Relaxed crystal structures

LiNbMoO6 (Pc), relaxed in r2SCAN:
{"group": "Pc", "cell": {"a": 7.382, "b": 5.269, "c": 5.498, "beta": 92.21}, "sites": [["Li", "2a", 0.205, 0.2816, 0.59], ["Mo", "2a", 0.9593, 0.2627, 0.0727], ["Nb", "2a", 0.4717, 0.2373, 0.0139], ["O", "2a", 0.0226, 0.0824, 0.332], ["O", "2a", 0.9072, 0.5537, 0.2009], ["O", "2a", 0.7266, 0.1474, -0.0055], ["O", "2a", 0.398, 0.9512, 0.1843], ["O", "2a", 0.4887, 0.4649, 0.2661], ["O", "2a", 0.1893, 0.3467, -0.0313]]}

KNbMoO6 (P1), relaxed in r2SCAN:
{"group": "P1", "cell": {"a": 12.436, "b": 12.422, "c": 3.982, "alpha": 89.63, "beta": 89.81, "gamma": 88.73}, "sites": [["K", "1a", 0, 0, 0.53], ["K", "1a", 0.1751, 0.6709, 0.5326], ["K", "1a", 0.3432, 0.1869, 0.5411], ["K", "1a", 0.8247, 0.3294, 0.5258], ["K", "1a", 0.6835, 0.8351, 0.547], ["Mo", "1a", 0.0862, 0.2115, 0.0683], ["Mo", "1a", 0.9344, 0.7892, 0.0656], ["Mo", "1a", 0.2978, 0.4381, 0.0656], ["Mo", "1a", 0.713, 0.5804, 0.0742], ["Mo", "1a", 0.5081, 0.0078, 0.085], ["Nb", "1a", -0.0038, 0.4929, 0.037], ["Nb", "1a", 0.791, 0.0829, 0.038], ["Nb", "1a", 0.2225, 0.9253, 0.04], ["Nb", "1a", 0.4346, 0.7166, 0.0503], ["Nb", "1a", 0.574, 0.3052, 0.0437], ["O", "1a", 0.0771, 0.2053, 0.5057], ["O", "1a", 0.9263, 0.7828, 0.5039], ["O", "1a", 0.2905, 0.424, 0.5004], ["O", "1a", 0.7125, 0.5748, 0.5068], ["O", "1a", 0.5011, 0.0013, 0.5203], ["O", "1a", -0.0005, 0.4894, 0.4928], ["O", "1a", 0.7884, 0.0645, 0.5053], ["O", "1a", 0.2029, 0.9213, 0.5032], ["O", "1a", 0.427, 0.7022, 0.5052], ["O", "1a", 0.5674, 0.2937, 0.5014], ["O", "1a", 0.3488, 0.0012, 0.0109], ["O", "1a", 0.997, 0.3313, -0.0099], ["O", "1a", 0.6504, 0.9915, 0.0141], ["O", "1a", -0.0022, 0.6492, -0.0105], ["O", "1a", 0.1579, 0.4883, -0.0136], ["O", "1a", 0.5008, 0.8486, 0.0122], ["O", "1a", 0.8399, 0.4929, -0.0036], ["O", "1a", 0.4984, 0.1494, 0.014], ["O", "1a", 0.1347, 0.0692, -0.0002], ["O", "1a", 0.9289, 0.1349, 0.0129], ["O", "1a", 0.8554, 0.913, 0.0003], ["O", "1a", 0.0637, 0.8497, 0.0134], ["O", "1a", 0.3573, 0.5641, 0.0145], ["O", "1a", 0.5795, 0.6421, -0.002], ["O", "1a", 0.6419, 0.4351, 0.0088], ["O", "1a", 0.4166, 0.3484, -0.0089], ["O", "1a", 0.2881, 0.7841, 0.0051], ["O", "1a", 0.2105, 0.2779, 0.0193], ["O", "1a", 0.7098, 0.2139, 0.0063], ["O", "1a", 0.7889, 0.7038, 0.0146]]}

LiTi6Nb3O20 (Cmm2), relaxed in r2SCAN:
{"group": "Cmm2", "cell": {"a": 6.573, "b": 6.557, "c": 15.051}, "sites": [["Li", "2a", 0, 0, 0], ["Nb", "2b", 0, 0.5, 0.0992], ["Nb", "2a", 0, 0, 0.2063], ["Ti", "2b", 0, 0.5, 0.3115], ["Ti", "2a", 0, 0, 0.4117], ["Ti", "2b", 0, 0.5, 0.5054], ["Ti", "2a", 0, 0, 0.6087], ["Ti", "2b", 0, 0.5, 0.6989], ["Ti", "2a", 0, 0, 0.8066], ["Nb", "2b", 0, 0.5, 0.9006], ["O", "4d", 0.3089, 0, 0.0034], ["O", "4e", 0, 0.2054, 0.1154], ["O", "4d", 0.3037, 0, 0.2103], ["O", "4e", 0, 0.1972, 0.3098], ["O", "4d", 0.3055, 0, 0.4062], ["O", "4e", 0, 0.1956, 0.504], ["O", "4d", 0.3057, 0, 0.6019], ["O", "4e", 0, 0.1966, 0.6988], ["O", "4d", 0.303, 0, 0.7974], ["O", "4e", 0, 0.2037, 0.8913]]}

ScSn4Nb3O13 (P1), relaxed in r2SCAN:
{"group": "P1", "cell": {"a": 7.547, "b": 7.504, "c": 7.553, "alpha": 60.14, "beta": 59.92, "gamma": 60.46}, "sites": [["Sc", "1a", 0, 0, 0], ["Nb", "1a", 0.5047, -0.0066, 0.0023], ["Nb", "1a", 0.016, 0.4945, -0.0113], ["Nb", "1a", -0.004, 0.0067, 0.4972], ["Sn", "1a", 0.4905, 0.5512, 0.4457], ["Sn", "1a", 0.0059, 0.5579, 0.435], ["Sn", "1a", 0.4369, 0.0144, 0.5585], ["Sn", "1a", 0.5625, 0.4432, -0.0097], ["O", "1a", 0.3716, 0.4042, 0.3541], ["O", "1a", 0.3239, 0.9794, 0.8938], ["O", "1a", 0.895, 0.3235, 0.9766], ["O", "1a", 0.9767, 0.8939, 0.3232], ["O", "1a", 0.6685, 0.1014, 0.0417], ["O", "1a", 0.036, 0.671, 0.0996], ["O", "1a", 0.1064, 0.0399, 0.6665], ["O", "1a", 0.937, 0.2945, 0.3244], ["O", "1a", 0.3273, 0.9053, 0.3142], ["O", "1a", 0.3007, 0.3021, 0.9661], ["O", "1a", 0.0849, 0.6618, 0.6921], ["O", "1a", 0.7084, 0.0294, 0.6983], ["O", "1a", 0.6721, 0.6788, 0.0897]]}

KNbMoO6 (Pmn21), relaxed in r2SCAN:
{"group": "Pmn2_1", "cell": {"a": 5.411, "b": 8.782, "c": 5.412}, "sites": [["K", "2a", 0, 0.0003, 0], ["Nb", "2a", 0, 0.7619, 0.4879], ["Mo", "2a", 0, 0.3074, 0.4939], ["O", "2a", 0, 0.5032, 0.5037], ["O", "2a", 0, 0.9651, 0.5071], ["O", "4b", 0.2365, 0.254, 0.7532], ["O", "4b", 0.2433, 0.2588, 0.2743]]}

LiNbMoO6 (Pc), relaxed in r2SCAN:
{"group": "Pc", "cell": {"a": 4.782, "b": 4.779, "c": 10.068, "beta": 117.32}, "sites": [["Li", "2a", 0, 0.2239, 0], ["Nb", "2a", 0.3259, 0.1779, 0.3295], ["Mo", "2a", 0.6781, 0.317, 0.6715], ["O", "2a", 0.0251, 0.4639, 0.818], ["O", "2a", 0.3311, 0.0614, 0.5069], ["O", "2a", 0.3912, 0.449, 0.1793], ["O", "2a", 0.6274, 0.0608, 0.8185], ["O", "2a", 0.6899, 0.4404, 0.5062], ["O", "2a", 0.9732, 0.0253, 0.1777]]}

AgNbMoO6 (Ima2), relaxed in r2SCAN:
{"group": "Ima2", "cell": {"a": 7.27, "b": 10.231, "c": 7.684}, "sites": [["Ag", "4b", 0.25, 0.2747, 0.05], ["Mo", "4b", 0.25, 0.7497, 0.0009], ["Nb", "4a", 0, 0, 0.273], ["O", "4b", 0.25, 0.6827, 0.2962], ["O", "4b", 0.25, 0.0685, 0.3097], ["O", "8c", 0.0701, 0.8717, 0.1152], ["O", "8c", 0.0615, 0.8655, 0.4813]]}

AgNbMoO6 (P-421m), relaxed in PBE0:
{"group": "P-42_1m", "cell": {"a": 4.709, "c": 10.384}, "sites": [["Ag", "2c", 0, 0.5, 0.4245], ["Nb", "2c", 0, 0.5, 0.0797], ["Mo", "2c", 0, 0.5, 0.7615], ["O", "4e", 0.302, 0.802, 0.0701], ["O", "4e", 0.3051, 0.8051, 0.3477], ["O", "4e", 0.2802, 0.7802, 0.8022]]}

AgNbMoO6 (P1), relaxed in PBE0:
{"group": "P1", "cell": {"a": 12.608, "b": 12.493, "c": 3.857, "alpha": 89.82, "beta": 89.84, "gamma": 87.48}, "sites": [["Ag", "1a", 0, 0, 0.53], ["Ag", "1a", 0.2045, 0.6839, 0.5212], ["Ag", "1a", 0.4969, 0.4924, 0.5257], ["Ag", "1a", 0.8445, 0.3228, 0.5047], ["Ag", "1a", 0.6954, 0.8507, 0.5519], ["Mo", "1a", 0.0803, 0.207, 0.0658], ["Mo", "1a", 0.9294, 0.7841, 0.0678], ["Mo", "1a", 0.2867, 0.4227, 0.07], ["Mo", "1a", 0.7053, 0.5751, 0.0685], ["Mo", "1a", 0.4985, 0.0024, 0.088], ["Nb", "1a", 0.9916, 0.4868, -0.0317], ["Nb", "1a", 0.7877, 0.068, 0.017], ["Nb", "1a", 0.2166, 0.9248, 0.0186], ["Nb", "1a", 0.4279, 0.71, 0.0184], ["Nb", "1a", 0.5739, 0.2874, -0.0056], ["O", "1a", 0.0627, 0.1979, 0.5145], ["O", "1a", 0.9104, 0.7727, 0.5152], ["O", "1a", 0.2705, 0.4103, 0.5165], ["O", "1a", 0.6905, 0.5659, 0.5179], ["O", "1a", 0.4894, -0.0123, 0.5321], ["O", "1a", 0.9706, 0.4748, 0.4915], ["O", "1a", 0.7779, 0.0453, 0.5125], ["O", "1a", 0.186, 0.9188, 0.5148], ["O", "1a", 0.4081, 0.6868, 0.516], ["O", "1a", 0.5516, 0.2844, 0.5144], ["O", "1a", 0.3415, -0.0132, 0.0194], ["O", "1a", 0.9813, 0.3213, 0.9971], ["O", "1a", 0.6383, 0.9774, 0.0245], ["O", "1a", 0.9727, 0.6403, 0.9939], ["O", "1a", 0.1363, 0.4808, 0.9916], ["O", "1a", 0.4903, 0.8344, 0.0214], ["O", "1a", 0.8181, 0.4873, 1.0036], ["O", "1a", 0.4918, 0.1398, 0.0337], ["O", "1a", 0.1256, 0.0649, 1.0042], ["O", "1a", 0.9189, 0.1186, 0.0198], ["O", "1a", 0.8443, 0.9031, 0.0008], ["O", "1a", 0.0521, 0.8396, 0.0341], ["O", "1a", 0.3308, 0.5524, 0.0309], ["O", "1a", 0.5537, 0.618, 1.008], ["O", "1a", 0.6258, 0.4193, 0.019], ["O", "1a", 0.4085, 0.3504, 1.012], ["O", "1a", 0.274, 0.7784, 0.0133], ["O", "1a", 0.1961, 0.2741, 0.0292], ["O", "1a", 0.7055, 0.2018, 0.009], ["O", "1a", 0.7586, 0.7015, 0.0267]]}

AgNbMoO6 (P-421m), relaxed in BEEF-vdW:
{"group": "P-42_1m", "cell": {"a": 4.776, "c": 10.573}, "sites": [["Ag", "2c", 0, 0.5, 0.4194], ["Nb", "2c", 0, 0.5, 0.0785], ["Mo", "2c", 0, 0.5, 0.7619], ["O", "4e", 0.3014, 0.8014, 0.0693], ["O", "4e", 0.3055, 0.8055, 0.348], ["O", "4e", 0.2799, 0.7799, 0.8029]]}

AgNbMoO6 (P21), relaxed in PBE0:
{"group": "P2_1", "cell": {"a": 4.726, "b": 4.747, "c": 10.376, "beta": 93.29}, "sites": [["Ag", "2a", 0.1275, 0, 0.0745], ["Nb", "2a", 0.2328, 0.0244, 0.4203], ["Mo", "2a", 0.3033, 0.0449, 0.7399], ["O", "2a", 0.0021, 0.3423, 0.6997], ["O", "2a", 0.0651, 0.8692, 0.5696], ["O", "2a", 0.1049, 0.8715, 0.8517], ["O", "2a", 0.4379, 0.2798, 0.3008], ["O", "2a", 0.4617, 0.2601, 0.5715], ["O", "2a", 0.4979, 0.2591, 0.8433]]}

AgNbMoO6 (P21), relaxed in r2SCAN:
{"group": "P2_1", "cell": {"a": 4.729, "b": 4.761, "c": 10.273, "beta": 95.47}, "sites": [["Ag", "2a", 0.0949, 0, 0.0719], ["Nb", "2a", 0.2248, 0.0212, 0.419], ["Mo", "2a", 0.3242, 0.0405, 0.744], ["O", "2a", 0.0202, 0.3373, 0.7046], ["O", "2a", 0.0684, 0.8612, 0.5706], ["O", "2a", 0.1272, 0.8635, 0.8552], ["O", "2a", 0.4202, 0.2706, 0.2966], ["O", "2a", 0.4677, 0.2518, 0.5732], ["O", "2a", 0.528, 0.251, 0.8527]]}

AgNbMoO6 (Cm), relaxed in r2SCAN:
{"group": "Cm", "cell": {"a": 9.836, "b": 3.759, "c": 7.292, "beta": 114.15}, "sites": [["Ag", "2a", 0, 0, 0], ["Mo", "2a", 0.1784, 0, 0.6236], ["Nb", "2a", 0.8156, 0, 0.3538], ["O", "2a", 0.0272, 0, 0.6899], ["O", "2a", 0.9896, 0, 0.3182], ["O", "2a", 0.33, 0, 0.853], ["O", "2a", 0.6719, 0, 0.1093], ["O", "2a", 0.3021, 0, 0.4376], ["O", "2a", 0.693, 0, 0.5605]]}

AgNbMoO6 (P-1), relaxed in r2SCAN:
{"group": "P-1", "cell": {"a": 5.276, "b": 7.512, "c": 7.305, "alpha": 90.08, "beta": 112.4, "gamma": 69.17}, "sites": [["Ag", "2i", -0.0034, 0.7557, 0.0076], ["Mo", "2i", 0.3573, 0.6607, 0.6302], ["Nb", "2i", 0.3653, 0.1585, 0.6394], ["O", "2i", 0.0572, 0.7374, 0.6984], ["O", "2i", 0.0183, 0.2431, 0.6741], ["O", "2i", 0.6612, 0.5854, 0.8577], ["O", "2i", 0.6514, 0.088, 0.8824], ["O", "2i", 0.6153, 0.5905, 0.4384], ["O", "2i", 0.6043, 0.1043, 0.4397]]}
